Relaxed crystal structures

BaRh2As2 (I4/mmm), relaxed in r2SCAN+rVV10:
{"group": "I4/mmm", "cell": {"a": 4.034, "c": 12.945}, "sites": [["Ba", "2a", 0, 0, 0], ["Rh", "4d", 0, 0.5, 0.25], ["As", "4e", 0, 0, 0.3561]]}

CsPt2As2 (I4/mmm), relaxed in r2SCAN+rVV10:
{"group": "I4/mmm", "cell": {"a": 4.35, "c": 13.439}, "sites": [["Cs", "2a", 0, 0, 0], ["Pt", "4d", 0, 0.5, 0.25], ["As", "4e", 0, 0, 0.3387]]}

CsMo2As2 (I4/mmm), no spin, relaxed in r2SCAN+rVV10:
{"group": "I4/mmm", "cell": {"a": 3.799, "c": 16.597}, "sites": [["Cs", "2a", 0, 0, 0], ["Mo", "4d", 0, 0.5, 0.25], ["As", "4e", 0, 0, 0.3565]]}

KMo2As2 (I4/mmm), no spin, relaxed in r2SCAN+rVV10:
{"group": "I4/mmm", "cell": {"a": 3.776, "c": 15.315}, "sites": [["K", "2a", 0, 0, 0], ["Mo", "4d", 0, 0.5, 0.25], ["As", "4e", 0, 0, 0.3661]]}

CsMo2As2 (I4/mmm), relaxed in r2SCAN+rVV10:
{"group": "I4/mmm", "cell": {"a": 3.799, "c": 16.597}, "sites": [["Cs", "2a", 0, 0, 0], ["Mo", "4d", 0, 0.5, 0.25], ["As", "4e", 0, 0, 0.3565]]}

Cs2Mo3As3 (P-6m2), no spin, relaxed in r2SCAN+rVV10:
{"group": "P-6m2", "cell": {"a": 10.748, "c": 4.441}, "sites": [["Cs", "3k", 0.5385, 0.4615, 0.5], ["Cs", "1c", "1/3", "2/3", 0], ["Mo", "3j", 0.0886, 0.9114, 0], ["Mo", "3k", 0.9166, 0.0834, 0.5], ["As", "3j", 0.8381, 0.1619, 0], ["As", "3k", 0.1641, 0.8359, 0.5]]}
